Relaxed point defects in AgAu2 (Immm)

Each is one defect in a periodic cell, named by the atoms that it adds and removes. Nearby atoms may have rearranged, and its site needn't be the most stable one. Unless it was free, the lattice is the bulk crystal's, which may come from another functional.

Ba in place of one Au atom (Ag16Au31Ba), relaxed in r2SCAN:
48
Lattice="-5.7707 8.3197 0 -5.7707 -8.3197 0 5.7707 0 8.716" pbc="T T T"
Ag -5.766 0.003 0.115
Au -4.248 -6.167 1.365
Au -1.51 -2.146 1.365
Au -1.511 2.152 1.364
Au -4.248 6.173 1.365
Au -7.182 -2.12 1.459
Au -4.348 -2.12 1.458
Au -7.182 2.125 1.459
Au -4.348 2.125 1.458
Au -5.765 -4.255 2.912
Au -2.88 -4.156 2.91
Au -8.519 0.003 2.894
Au -5.765 0.002 2.926
Au -3.01 0.003 2.894
Ba 0.006 0.003 2.937
Au -2.88 4.162 2.91
Au -5.765 4.26 2.913
Ag -7.19 -2.114 4.342
Ag -4.342 -2.114 4.342
Ag -7.19 2.12 4.342
Ag -4.342 2.119 4.342
Ag -4.248 -6.134 4.46
Ag -1.512 -2.179 4.46
Ag -1.512 2.185 4.461
Ag -4.248 6.14 4.46
Au -5.767 0.003 5.725
Au 0.005 -4.173 5.83
Au -2.84 0.003 5.762
Au 2.848 0.003 5.762
Au 0.005 4.178 5.831
Au -2.88 -4.156 5.868
Au -2.88 4.163 5.868
Au 0.004 0.003 5.988
Au -1.439 -6.261 7.219
Au -4.323 -2.053 7.22
Au -4.323 2.059 7.22
Au -1.439 6.267 7.219
Au -1.431 -2.071 7.32
Au 1.44 -2.071 7.32
Au -1.431 2.077 7.321
Au 1.44 2.078 7.32
Ag -5.765 0.003 8.564
Ag -2.88 -4.157 8.658
Ag 0.005 -4.171 8.705
Ag -2.898 0.003 8.713
Ag 2.908 0.003 8.713
Ag -2.88 4.163 8.658
Ag 0.005 4.176 8.705

One Ag vacancy (Ag15Au32), relaxed in r2SCAN:
47
Lattice="-5.7707 8.3197 0 -5.7707 -8.3197 0 5.7707 0 8.716" pbc="T T T"
Ag -2.885 -4.16 0
Ag -5.771 -4.146 0
Ag -8.75 0 0
Ag -5.771 0 0
Ag -2.792 0 0
Ag -5.771 4.146 0
Ag -2.885 4.16 0
Au -4.355 -6.251 1.425
Au -7.228 -2.067 1.444
Au -4.313 -2.067 1.444
Au -1.415 -2.069 1.425
Au -7.228 2.067 1.444
Au -4.313 2.067 1.444
Au -1.415 2.069 1.425
Au -4.355 6.251 1.425
Au 0 0 2.831
Au -2.885 -4.16 2.92
Au -5.771 -4.147 2.91
Au -8.67 0 2.905
Au -5.771 0 2.917
Au -2.872 0 2.905
Au -5.771 4.147 2.91
Au -2.885 4.16 2.92
Ag -1.437 -2.07 4.345
Ag 1.437 -2.07 4.345
Ag -1.437 2.07 4.345
Ag 1.437 2.07 4.345
Ag -7.207 -2.07 4.371
Ag -4.334 -2.07 4.371
Ag -7.207 2.07 4.371
Ag -4.334 2.07 4.371
Au -2.885 -4.16 5.796
Au 0 -4.147 5.806
Au -2.899 0 5.811
Au 0 0 5.799
Au 2.899 0 5.811
Au 0 4.147 5.806
Au -2.885 4.16 5.796
Au -5.771 0 5.885
Au -1.415 -6.251 7.291
Au -4.355 -2.069 7.291
Au -1.458 -2.067 7.272
Au 1.458 -2.067 7.272
Au -4.355 2.069 7.291
Au -1.458 2.067 7.272
Au 1.458 2.067 7.272
Au -1.415 6.251 7.291

One Au vacancy (Ag16Au31), relaxed in r2SCAN:
47
Lattice="-5.7707 8.3197 0 -5.7707 -8.3197 0 5.7707 0 8.716" pbc="T T T"
Ag -5.765 -4.163 0.008
Ag -8.661 0.003 0.001
Ag -5.765 0.003 0.008
Ag -2.868 0.003 0.001
Ag -5.765 4.169 0.008
Ag 0.006 0.004 0.094
Au -4.342 -6.259 1.475
Au -7.214 -2.073 1.451
Au -4.316 -2.073 1.452
Au -1.416 -2.054 1.475
Au -7.214 2.078 1.451
Au -4.316 2.078 1.451
Au -1.416 2.061 1.475
Au -4.343 6.265 1.474
Au -5.766 -4.171 2.917
Au -2.88 -4.157 2.918
Au -8.721 0.003 2.897
Au -5.766 0.003 2.915
Au -2.811 0.003 2.897
Au -5.766 4.177 2.917
Au -2.881 4.163 2.919
Ag -1.415 -2.04 4.335
Ag 1.424 -2.04 4.335
Ag -1.415 2.045 4.336
Ag 1.424 2.046 4.336
Ag -7.217 -2.07 4.355
Ag -4.315 -2.07 4.355
Ag -7.217 2.075 4.355
Ag -4.315 2.075 4.355
Au -2.881 -4.157 5.809
Au 0.005 -4.149 5.8
Au -5.766 0.003 5.808
Au -2.863 0.003 5.787
Au 0.005 0.003 5.77
Au 2.872 0.003 5.787
Au -2.88 4.163 5.809
Au 0.005 4.155 5.8
Au -1.429 -6.248 7.278
Au -4.331 -2.065 7.279
Au -1.435 -2.076 7.265
Au 1.447 -2.076 7.265
Au -4.33 2.071 7.279
Au -1.435 2.081 7.265
Au 1.446 2.081 7.265
Au -1.429 6.255 7.279
Ag -2.879 -4.157 8.712
Ag -2.879 4.163 8.712
